Relaxed structures: P-3m1 La2O2S(01-11) on I4/mmm Th2N2Te(102)

2 cells of La2O2S(01-11) on 1 of Th2N2Te(102), with [2-1-10] along [010]; the film is strained by +1.3% and −0.6% in the plane and +0.0% along its normal. The learned potential PET-MAD placed the film on the substrate, for up to three pairs of terminations. DFT then relaxed up to 6 Å on each side of the interface, with the rest of the substrate held and the rest of the film rigid, and the same atoms of each slab alone.

The interface (24 La, 22 N, 24 O, 12 S, 11 Te and 22 Th atoms), relaxed in r2SCAN+rVV10:
115
Lattice="4.0962 0 0 0 15.4389 0 0 0 50.4" pbc="T T F"
Th 2.046 13.398 6.756
N 4.093 14.288 7.076
Te 0.008 10.719 7.216
N 4.091 6.868 7.264
Th 2.041 7.755 7.787
Th 4.088 4.819 8.44
N 2.047 13.559 8.914
Te 2.05 2.023 8.959
N 2.044 5.804 8.975
Th 4.091 14.576 9.42
Th 2.045 11.517 10.128
N 4.096 4.813 10.699
Te 0.009 8.647 10.659
N 4.095 12.551 10.674
Th 2.04 5.758 11.334
Th 4.093 2.731 11.826
N 2.048 3.748 12.412
N 2.048 11.467 12.412
Te 2.048 15.327 12.412
Th 0 12.434 13.017
Th 2.048 9.414 13.542
N 0 2.661 14.147
Te 0 6.521 14.147
N 0 10.381 14.147
Th 2.048 3.628 14.753
Th 0 0.608 15.278
N 2.048 1.574 15.883
N 2.048 9.294 15.883
Te 2.048 13.153 15.883
Th 0 10.26 16.489
Th 2.048 7.24 17.014
N 0 0.487 17.619
Te 0 4.347 17.619
N 0 8.207 17.619
Th 2.048 1.454 18.224
Th 0 13.873 18.75
N 2.048 7.12 19.355
Te 2.048 10.98 19.355
N 2.048 14.84 19.355
Th 4.095 8.099 19.979
Th 2.047 5.133 20.636
N 0.001 13.788 21.034
Te 4.095 2.319 21.154
N 4.096 6.083 21.225
Th 2.048 14.796 21.599
Th 0.002 11.695 22.206
N 2.05 12.706 22.623
Te 2.048 8.788 22.982
N 2.047 5.012 23.088
Th 4.094 6.066 23.633
Te 0.001 0.183 24.235
Th 2.047 3.011 24.184
N 0.003 12.061 24.505
Th 2.05 12.971 24.817
N 4.095 3.918 24.89
O 4.093 6.668 26.159
O 2.044 14.102 26.963
La 2.043 7.675 27.068
S 2.045 2.158 27.273
La 4.093 4.451 27.3
La 4.092 15.265 27.44
S 4.09 9.863 27.514
La 2.041 11.968 28.042
O 2.045 5.556 28.122
O 4.091 13.076 28.633
O 2.044 8.065 29.586
O 4.093 0.415 29.737
La 2.044 1.512 30.399
La 4.091 9.095 30.396
S 4.092 3.721 30.48
La 2.044 5.933 30.612
S 2.043 11.399 30.73
La 4.092 13.71 30.878
O 4.093 6.994 31.452
O 2.045 14.777 31.529
O 2.042 1.915 32.794
O 4.09 9.634 32.794
La 4.091 3.003 33.541
La 2.043 10.722 33.541
S 2.044 5.26 33.711
S 4.092 12.979 33.711
La 4.096 7.52 33.885
La 2.047 15.24 33.885
O 4.095 0.888 34.635
O 2.047 8.608 34.635
O 4.09 3.484 35.918
O 2.042 11.203 35.918
La 2.043 4.572 36.665
La 4.091 12.291 36.665
S 4.092 6.828 36.835
S 2.044 14.548 36.835
La 4.096 1.37 37.009
La 2.047 9.089 37.009
O 2.047 2.457 37.759
O 4.095 10.176 37.759
O 2.042 5.053 39.042
O 4.09 12.772 39.042
La 4.09 6.132 39.739
La 2.041 13.851 39.739
S 4.09 0.673 39.924
S 2.042 8.392 39.924
La 2.044 2.923 40.147
La 4.092 10.643 40.147
O 4.093 4.005 40.866
O 2.045 11.725 40.866
O 4.092 6.65 42.035
O 2.044 14.369 42.035
La 2.041 7.681 42.775
La 4.089 15.401 42.775
S 2.041 2.182 43.154
La 4.091 4.533 43.196
S 4.089 9.901 43.154
La 2.043 12.252 43.196
O 2.044 5.601 43.713
O 4.092 13.32 43.713

The strained slab of P-3m1 La2O2S(01-11) alone (24 La, 24 O and 12 S atoms), relaxed in r2SCAN+rVV10:
60
Lattice="4.0962 0 0 0 15.4389 0 0 0 30.24" pbc="T T F"
O 4.094 6.442 6.65
O 2.046 14.162 6.651
S 2.046 2.133 7.228
La 2.046 7.508 7.178
S 4.094 9.852 7.228
La 4.094 15.228 7.178
La 4.093 4.35 7.589
La 2.045 12.069 7.589
O 2.046 5.381 8.332
O 4.094 13.1 8.332
O 4.095 0.331 9.506
O 2.046 8.05 9.506
La 2.046 1.412 10.232
La 4.094 9.131 10.232
S 4.094 3.662 10.45
S 2.046 11.382 10.451
La 2.046 5.915 10.639
La 4.094 13.634 10.639
O 4.095 7.002 11.354
O 2.047 14.722 11.353
O 2.045 1.881 12.638
O 4.093 9.6 12.638
La 4.094 2.969 13.385
La 2.046 10.688 13.385
S 2.046 5.225 13.555
S 4.095 12.945 13.555
La 0.002 7.486 13.729
La 2.05 15.205 13.729
O 0.002 0.854 14.479
O 2.05 8.573 14.479
O 4.093 3.45 15.762
O 2.045 11.169 15.762
La 2.046 4.538 16.509
La 4.094 12.257 16.509
S 4.095 6.794 16.679
S 2.046 14.514 16.679
La 0.002 1.335 16.853
La 2.05 9.055 16.853
O 2.05 2.423 17.603
O 0.002 10.142 17.603
O 2.045 5.019 18.886
O 4.093 12.738 18.886
La 4.092 6.098 19.583
La 2.044 13.817 19.583
S 4.093 0.639 19.768
S 2.044 8.358 19.768
La 2.047 2.889 19.991
La 4.095 10.609 19.991
O 4.096 3.971 20.71
O 2.048 11.691 20.71
O 4.095 6.615 21.879
O 2.046 14.335 21.879
La 2.044 7.647 22.619
La 4.092 15.367 22.619
S 2.044 2.148 22.998
La 4.094 4.498 23.04
S 4.092 9.867 22.998
La 2.046 12.218 23.04
O 2.047 5.567 23.557
O 4.095 13.286 23.557
